Relaxed surfaces of Nb7C6 (C2/m)

Miller indices refer to the conventional cell with roughly a = 5.5 Å, b = 9.5 Å, c = 18.2 Å, beta = 95.8°. A slab's termination, or an adsorbate's site, needn't be the most stable one. Unless it was free, the lattice is the bulk crystal's, which may come from another functional.

A (13-5) slab (90 C and 105 Nb atoms), relaxed in r2SCAN:
195
Lattice="9.5002 0 0 -3.2152 22.1698 0 0 0 23.9547" pbc="T T F"
C 1.621 1.582 7.414
C 7.872 1.571 7.39
C 7.904 4.779 7.407
C 1.51 7.912 7.404
C 4.763 7.914 7.412
C -1.612 14.294 7.41
C 1.517 17.405 7.379
C 4.766 17.413 7.393
C 1.548 20.607 7.398
C 1.568 4.741 7.461
C 4.752 4.717 7.484
C 7.886 11.018 7.465
C 1.555 11.065 7.467
C 4.724 11.065 7.468
C 1.548 14.263 7.47
C 4.732 14.264 7.466
C -1.601 20.551 7.475
C 4.714 20.569 7.45
Nb 0.012 0.062 7.631
Nb -0.01 3.131 7.632
Nb 6.481 3.225 7.627
Nb 3.036 3.26 7.649
Nb 0.077 6.207 7.647
Nb 6.225 6.264 7.611
Nb 3.153 6.401 7.636
Nb 3.148 9.477 7.643
Nb 0.11 9.582 7.629
Nb 6.182 9.59 7.641
Nb -0.048 12.67 7.64
Nb 6.324 12.669 7.639
Nb 0.063 15.728 7.615
Nb 6.208 15.731 7.616
Nb 3.135 15.877 7.635
Nb 3.127 18.955 7.597
Nb 0.114 19.061 7.63
Nb 6.179 19.081 7.635
Nb 3.218 22.033 7.638
Nb -0.131 22.101 7.604
Nb 3.138 12.639 7.673
C 6.36 0 9.714
Nb 7.889 1.571 9.714
C 3.153 3.166 9.74
C 6.34 3.174 9.732
Nb 4.735 4.713 9.688
C 0 6.339 9.726
C 3.155 6.336 9.738
C 6.31 6.33 9.719
Nb 1.529 7.904 9.727
C -0.015 9.505 9.744
C 6.294 9.5 9.739
Nb 7.893 11.05 9.687
C -0.036 12.653 9.733
C 3.138 12.652 9.721
C 6.313 12.654 9.736
C -0.019 15.834 9.707
C 3.137 15.845 9.728
C 6.294 15.837 9.709
Nb 1.509 17.398 9.733
Nb 4.762 17.401 9.737
C -0.02 19.009 9.726
C 6.295 19.006 9.737
Nb -1.626 20.54 9.679
C -3.204 22.165 9.728
C -0.05 22.166 9.713
Nb 1.647 1.526 9.768
Nb 4.753 1.623 9.824
Nb 1.645 4.787 9.805
Nb 7.84 4.812 9.764
Nb 4.791 7.858 9.777
Nb 7.903 7.963 9.83
Nb 1.499 11.102 9.8
Nb 4.785 11.113 9.799
Nb -1.614 14.24 9.772
Nb 1.561 14.249 9.778
Nb 4.718 14.249 9.777
Nb -1.62 17.449 9.835
Nb 1.478 20.65 9.75
Nb 4.783 20.609 9.796
Nb -0.017 6.279 11.844
Nb 3.137 12.621 11.839
Nb 3.122 22.114 11.833
Nb 0.056 18.952 11.944
Nb 3.256 0.041 11.999
Nb 9.422 0.101 11.969
C 1.592 1.594 11.988
C 4.757 1.582 11.964
C 7.926 1.592 11.971
Nb 3.093 3.137 11.954
Nb 6.422 3.074 11.969
C 7.892 4.745 11.963
C 1.598 4.764 11.991
Nb 3.068 6.435 11.985
Nb 6.396 6.373 12.001
C 1.564 7.918 11.983
C 4.733 7.927 11.991
C 7.897 7.915 11.967
Nb 0.068 9.408 11.986
Nb 6.234 9.469 11.956
C 1.538 11.079 11.984
C 4.732 11.088 11.999
Nb 0.056 12.732 11.997
Nb 6.218 12.727 12.01
C -1.616 14.23 11.992
C 1.567 14.249 12.002
C 4.707 14.247 12.004
Nb -0.048 15.84 11.976
Nb 3.137 15.84 11.977
Nb 6.322 15.84 11.979
C -1.609 17.449 11.962
C 1.567 17.432 11.951
C 4.707 17.43 11.953
Nb 6.218 18.947 11.958
C 1.542 20.591 11.956
C 4.736 20.6 11.971
Nb 0.006 3.23 12.11
Nb 3.152 9.565 12.122
Nb 3.137 19.058 12.115
Nb 1.587 1.546 14.125
Nb 7.845 4.723 14.149
Nb 4.737 7.886 14.13
Nb -1.606 14.23 14.12
C 0.005 0.004 14.211
C 3.196 0.009 14.215
Nb 7.96 1.605 14.228
Nb 4.699 1.651 14.178
C -0.011 3.17 14.229
C 3.18 3.18 14.236
C 6.335 3.173 14.217
Nb 1.65 4.697 14.191
C 3.15 6.335 14.223
C 6.337 6.343 14.215
Nb 1.601 7.939 14.241
Nb 7.842 7.984 14.187
C -0.022 9.514 14.226
C 3.13 9.51 14.241
C 6.325 9.513 14.241
Nb 4.796 11.029 14.204
Nb 1.491 11.07 14.159
C -0.02 12.673 14.218
C 6.295 12.67 14.228
Nb 1.512 14.278 14.218
Nb 4.766 14.281 14.222
C -0.019 15.842 14.246
C 3.137 15.834 14.227
C 6.293 15.845 14.248
Nb -1.612 17.439 14.183
Nb 1.557 17.43 14.178
Nb 4.714 17.43 14.176
C -0.039 19.025 14.219
C 3.137 19.027 14.233
C 6.31 19.026 14.221
Nb 1.49 20.566 14.156
Nb 4.776 20.577 14.155
Nb 4.755 4.796 14.267
Nb -1.6 11.139 14.276
Nb -1.619 20.629 14.268
Nb 6.342 0.032 16.312
Nb 6.336 3.108 16.319
Nb 3.265 3.246 16.343
Nb -0.087 3.302 16.308
Nb 6.453 6.249 16.306
Nb 3.009 6.284 16.328
Nb -0.001 6.379 16.323
Nb -0.022 9.448 16.324
Nb 3.057 9.646 16.317
Nb 0.096 12.598 16.32
Nb 6.161 12.618 16.325
Nb 3.139 15.802 16.32
Nb 0.066 15.948 16.339
Nb 6.212 15.952 16.34
Nb -0.05 19.01 16.316
Nb 3.137 19.04 16.282
Nb 6.323 19.009 16.315
Nb 0.093 22.089 16.314
Nb 6.164 22.098 16.326
Nb 6.406 9.578 16.35
Nb 3.147 12.724 16.358
C 4.726 1.595 16.543
C 1.586 4.73 16.547
C 4.738 4.792 16.471
C 7.922 4.769 16.494
C 7.869 7.927 16.541
C 1.561 11.11 16.505
C 7.875 11.129 16.48
C -1.614 17.385 16.545
C 1.543 17.415 16.489
C 4.727 17.417 16.485
C 1.551 20.614 16.487
C 4.719 20.614 16.488
C -1.612 20.661 16.49
C 7.98 1.597 16.55
C 1.617 7.938 16.564
C 4.726 11.072 16.557
C 1.508 14.266 16.561
C 4.758 14.274 16.576

A (102) slab (90 C and 105 Nb atoms), relaxed in r2SCAN:
195
Lattice="9.495 0 0 0 22.1337 0 0 0 24.0145" pbc="T T F"
C 1.627 1.564 7.422
C 7.868 1.564 7.422
C 1.627 7.896 7.426
C 7.868 7.896 7.426
C 1.626 14.225 7.428
C 7.869 14.225 7.428
C 4.747 20.59 7.437
C 1.597 4.729 7.484
C 4.747 4.725 7.45
C 7.898 4.729 7.484
C 1.592 11.06 7.494
C 4.747 11.058 7.45
C 7.902 11.06 7.494
C 4.747 17.324 7.485
C 1.581 17.366 7.491
C 7.914 17.366 7.491
C 1.59 20.557 7.495
C 7.905 20.557 7.495
Nb 3.071 6.242 7.632
Nb 6.424 6.242 7.632
Nb 3.075 12.576 7.641
Nb 6.42 12.576 7.641
Nb 0 15.772 7.649
Nb 3.069 22.02 7.646
Nb 6.426 22.02 7.646
Nb 0 0.037 7.66
Nb 0 3.122 7.672
Nb 3.05 3.207 7.659
Nb 6.445 3.207 7.659
Nb 0 6.34 7.672
Nb 0 9.447 7.676
Nb 3.048 9.552 7.657
Nb 6.447 9.552 7.657
Nb 0 12.668 7.686
Nb 3.032 15.898 7.661
Nb 6.463 15.898 7.661
Nb 0 18.941 7.699
Nb 3.185 18.968 7.667
Nb 6.31 18.968 7.667
Nb 4.747 4.732 9.673
C 0 6.317 9.732
C 3.148 6.313 9.738
C 6.347 6.313 9.738
Nb 1.645 7.888 9.749
Nb 7.85 7.888 9.749
Nb 4.747 11.055 9.678
C 0 12.642 9.747
C 3.146 12.641 9.749
C 6.349 12.641 9.749
Nb 4.747 17.341 9.715
C 0 18.945 9.749
C 3.158 22.126 9.737
C 6.336 22.126 9.737
C 0 0.005 9.755
Nb 1.626 1.551 9.762
Nb 7.869 1.551 9.762
C 3.161 3.165 9.76
C 6.334 3.165 9.76
Nb 1.639 4.755 9.81
Nb 7.856 4.755 9.81
C 3.173 9.484 9.755
C 6.322 9.484 9.755
Nb 1.638 11.093 9.823
Nb 7.857 11.093 9.823
Nb 1.644 14.212 9.766
Nb 7.851 14.212 9.766
C 3.166 15.798 9.766
C 6.329 15.798 9.766
Nb 1.644 17.415 9.829
Nb 7.85 17.415 9.829
C 3.173 18.95 9.765
C 6.322 18.95 9.765
Nb 1.575 20.542 9.809
Nb 4.747 20.535 9.798
Nb 7.92 20.542 9.809
Nb 4.747 1.615 9.855
Nb 4.747 7.899 9.899
Nb 4.747 14.223 9.916
Nb 0 6.328 11.837
Nb 0 12.653 11.857
Nb 0 18.914 11.87
C 1.571 1.588 11.981
C 4.747 1.608 11.989
C 7.924 1.588 11.981
Nb 3.08 3.104 11.979
Nb 6.415 3.104 11.979
C 1.583 4.755 12.002
C 7.912 4.755 12.002
Nb 3.073 6.355 12.02
Nb 6.422 6.355 12.02
C 1.591 7.907 11.999
C 4.747 7.905 12.002
C 7.904 7.907 11.999
Nb 3.077 9.452 11.979
Nb 6.418 9.452 11.979
C 1.575 11.064 12.007
C 7.92 11.064 12.007
Nb 3.077 12.677 12.035
Nb 6.418 12.677 12.035
C 1.591 14.222 12.015
C 4.747 14.223 12.013
C 7.904 14.222 12.015
Nb 3.073 15.773 11.994
Nb 6.422 15.773 11.994
C 1.583 17.374 12.012
C 7.912 17.374 12.012
Nb 3.08 19.025 12.036
Nb 6.415 19.025 12.036
C 1.571 20.541 12.034
C 4.747 20.52 12.026
C 7.924 20.541 12.034
Nb 0 22.131 12.007
Nb 3.181 22.131 12.007
Nb 6.314 22.131 12.007
Nb 0 3.214 12.144
Nb 0 9.476 12.158
Nb 0 15.801 12.178
Nb 4.747 7.905 14.098
Nb 4.747 14.229 14.115
Nb 1.575 1.587 14.206
Nb 4.747 1.593 14.216
Nb 7.92 1.587 14.206
C 3.173 3.179 14.249
C 6.322 3.179 14.249
Nb 1.644 4.713 14.186
Nb 7.85 4.713 14.186
C 3.166 6.33 14.248
C 6.329 6.33 14.248
Nb 1.644 7.916 14.248
Nb 7.851 7.916 14.248
Nb 1.638 11.035 14.191
Nb 7.857 11.035 14.191
Nb 1.639 17.373 14.204
Nb 7.856 17.373 14.204
Nb 4.747 20.513 14.159
C 3.158 0.003 14.277
C 6.336 0.003 14.277
C 0 3.184 14.265
Nb 4.747 4.787 14.3
C 0 9.486 14.267
C 3.146 9.488 14.265
C 6.349 9.488 14.265
Nb 4.747 11.074 14.337
C 3.173 12.645 14.259
C 6.322 12.645 14.259
Nb 1.645 14.24 14.265
Nb 7.85 14.24 14.265
C 0 15.812 14.282
C 3.148 15.815 14.276
C 6.347 15.815 14.276
Nb 4.747 17.397 14.341
C 3.161 18.963 14.254
C 6.334 18.963 14.254
Nb 1.626 20.578 14.252
Nb 7.869 20.578 14.252
C 0 22.124 14.259
Nb 0 3.187 16.316
Nb 3.185 3.161 16.347
Nb 6.31 3.161 16.347
Nb 0 9.46 16.329
Nb 0 12.682 16.338
Nb 0 15.788 16.343
Nb 0 19.007 16.343
Nb 3.069 0.109 16.368
Nb 6.426 0.109 16.368
Nb 3.032 6.23 16.354
Nb 6.463 6.23 16.354
Nb 0 6.356 16.365
Nb 3.075 9.553 16.374
Nb 6.42 9.553 16.374
Nb 3.048 12.576 16.358
Nb 6.447 12.576 16.358
Nb 3.071 15.886 16.382
Nb 6.424 15.886 16.382
Nb 3.05 18.922 16.355
Nb 6.445 18.922 16.355
Nb 0 22.092 16.354
C 1.59 1.571 16.52
C 7.905 1.571 16.52
C 1.581 4.763 16.523
C 4.747 4.804 16.529
C 7.914 4.763 16.523
C 1.592 11.069 16.52
C 7.902 11.069 16.52
C 1.597 17.4 16.53
C 7.898 17.4 16.53
C 4.747 1.538 16.577
C 1.626 7.904 16.586
C 7.869 7.904 16.586
C 4.747 11.07 16.564
C 1.627 14.232 16.588
C 7.868 14.232 16.588
C 4.747 17.404 16.564
C 1.627 20.564 16.592
C 7.868 20.564 16.592
